Relaxed point defects in Cu2MgSiSe2S2 (C2)

Each is one defect in a periodic cell, named by the atoms that it adds and removes. Nearby atoms may have rearranged, and its site needn't be the most stable one. Unless it was free, the lattice is the bulk crystal's, which may come from another functional.

Si in place of one Mg atom (Cu12Mg5S12Se12Si7, charge +1, atomic moments summing to 0.6 μB), loosely relaxed in r2SCAN:
48
Lattice="3.4048 -8.2937 4.9269 3.4048 8.2937 4.9269 -5.0302 0 9.8736" pbc="T T T"
S 0.492 -1.306 1.946
Cu 1.18 -2.784 3.542
Cu 1.147 2.767 3.472
Se -0.586 1.217 4.232
Si 3.182 -5.471 4.814
Se 1.486 -1.536 5.608
Se 1.487 3.966 5.594
Cu -0.251 0.031 6.326
S 3.857 -4.188 6.682
S 3.858 1.5 6.897
S -2.078 -1.179 6.99
Si 2.134 -2.898 7.311
Si 2.131 2.691 7.391
Si 2.172 8.13 7.459
S 0.429 -4.062 7.874
S 0.411 1.504 7.931
Cu -1.356 -2.754 8.489
Cu 4.54 0.02 8.493
Cu -1.403 2.803 8.521
Se 2.859 -1.635 9.089
Se 2.803 4.002 9.145
Se -3.294 1.402 9.253
Mg 0.976 0.028 9.831
Mg 0.901 -5.479 9.854
Mg 0.935 5.607 9.956
Se -1.001 -1.482 10.535
Se 4.93 1.166 10.602
Se -0.968 3.996 10.591
Cu 3.178 -2.763 11.238
Cu -2.782 0.051 11.225
Cu 3.178 2.752 11.196
S 1.365 -4.026 11.804
S 1.391 1.465 11.814
Si -0.3 -2.772 12.298
Si -0.325 2.665 12.337
S -2.049 1.485 12.846
S -2.013 -4.007 12.852
S 3.844 -1.327 12.874
Cu 2.065 0.005 13.428
Se 0.302 -1.525 14.106
Se 0.314 3.985 14.103
Mg -1.614 0.062 14.81
Mg -1.623 5.549 14.792
Se 2.366 1.257 15.501
Cu 0.633 -2.816 16.153
Cu 0.634 2.811 16.216
Si 2.957 -0.041 17.269
S 1.288 -1.293 17.765
